Relaxed structures from a DFT study of these cases:
- the reaction RuCp2 → Ru(C5H5)* + C5H5* (RuCp2 = bis(cyclopentadienyl)ruthenium) on amorphous HfO2 with 6.7 OH per nm²
- the reaction O-H* + RuCp2 → O-Ru(C5H5)* + CpH (RuCp2 = bis(cyclopentadienyl)ruthenium) on amorphous HfO2 with 6.7 OH per nm²
- bis(cyclopentadienyl)ruthenium adsorbed on amorphous HfO2 with 6.7 OH per nm²

They can include metastable forms and reference structures, such as a clean host or a free molecule. Learned potentials proposed many of the starting structures, and made any amorphous part.

A slab (C5H18Hf28O63Ru), relaxed in r2SCAN+rVV10 with the first 49 atoms held:
115
Lattice="11.0452 0 0 -0.3012 10.8186 0 0 0 32.5" pbc="T T F"
H 3.936 6.808 6
O 4.146 7.474 6.655
H 0.503 1.544 7.021
H 2.618 3.776 7.006
O 1.034 0.885 7.479
O 1.971 3.436 7.627
H 6.892 8.544 7.691
O 1.544 9.102 7.87
O 9.528 8.735 8.066
Hf 3.057 7.979 8.209
H 4.377 10.627 8.22
O 2.018 6.307 8.3
O 4.565 9.685 8.312
O 6.901 8.256 8.61
Hf -0.088 9.996 8.558
O 10.165 4.413 8.75
Hf 2.333 1.742 8.914
O 4.261 1.958 8.916
Hf 1.026 4.792 8.981
H 6.879 6.044 8.958
O 9.872 0.572 9.287
O 6.962 5.309 9.578
O 7.57 2.533 9.751
Hf 8.725 8.243 9.782
O 1.72 0.124 9.932
Hf 5.617 9.168 10.042
O 1.548 3.061 10.13
Hf 8.717 4.309 10.109
O 3.958 7.954 10.117
Hf 5.618 2.347 10.356
O 9.403 6.454 10.39
O 10.53 9.066 10.431
O 5.564 0.263 10.567
Hf 8.797 1.012 10.78
O 7.66 9.826 10.836
O 0.983 5.385 10.872
O 5.046 4.194 10.951
O 6.887 7.56 10.973
O 9.74 2.813 11.216
Hf 6.206 5.764 11.69
O 1.466 8.172 11.661
Hf 0.732 10.249 11.7
Hf -0.152 6.857 11.828
Hf 0.517 3.438 11.92
O 7.726 4.499 11.956
O 4.279 2.08 12.061
O 6.846 1.814 12.203
Hf 3.387 7.977 12.179
O 5.192 9.052 12.168
O 9.953 0.158 12.268
O 0.978 1.477 12.34
O 4.177 6.115 12.334
O 2.795 10.176 12.547
Hf 5.15 0.302 12.645
O 10.3 5.042 12.604
Hf 7.399 8.709 12.732
Hf 4.028 3.993 12.783
O 9.42 8.089 12.793
O 2.082 3.881 13.146
O 6.759 6.891 13.462
O 6.697 10.46 13.478
Hf 7.481 3.132 13.607
O 5.786 4.275 13.603
O 0.46 9.903 13.734
O 0.399 6.872 13.931
Hf 10.79 1.06 13.991
O -0.075 3.159 14.231
O 3.025 8.109 14.247
O 8.869 1.738 14.261
O 4.43 0.163 14.529
Hf 10.226 5.161 14.59
O 8.281 4.71 14.807
Hf 10.175 8.601 14.759
O 7.967 8.776 14.821
Hf 2.271 10.1 14.763
H 5.776 4.955 14.87
O 3.198 5.189 14.995
Hf 7.916 0.138 15.128
O 1.568 1.223 15.069
O 6.573 1.87 15.072
Hf 1.852 3.314 15.14
O 3.896 2.857 15.204
Hf 7.414 6.731 15.358
Hf 1.946 6.798 15.377
O 9.636 10.526 15.398
O 9.452 6.849 15.643
O 0.749 5.055 15.832
O 5.842 5.398 15.799
O 1.007 8.605 15.879
Hf 4.963 1.355 16.129
H 8.739 2.848 16.746
Hf 4.207 4.562 16.727
O 3.126 10.707 16.713
O 6.251 10.685 16.682
O 6.479 7.786 16.832
H 6.155 9.733 16.904
H 5.621 7.419 17.066
O 2.352 3.557 17.22
O 3.088 6.439 17.168
O 5.087 2.831 17.509
H 2.521 10.783 17.456
H 1.669 4.12 17.602
C 8.564 3.069 17.791
H 8.959 5.29 17.879
H 2.998 6.839 18.036
C 8.658 4.383 18.387
Ru 6.692 3.651 18.523
O 5.174 5.118 18.531
H 7.973 1.092 18.673
C 8.158 2.148 18.803
H 5.48 5.99 18.792
C 8.307 4.271 19.765
C 7.959 2.901 20.01
H 8.272 5.076 20.484
H 7.605 2.501 20.949
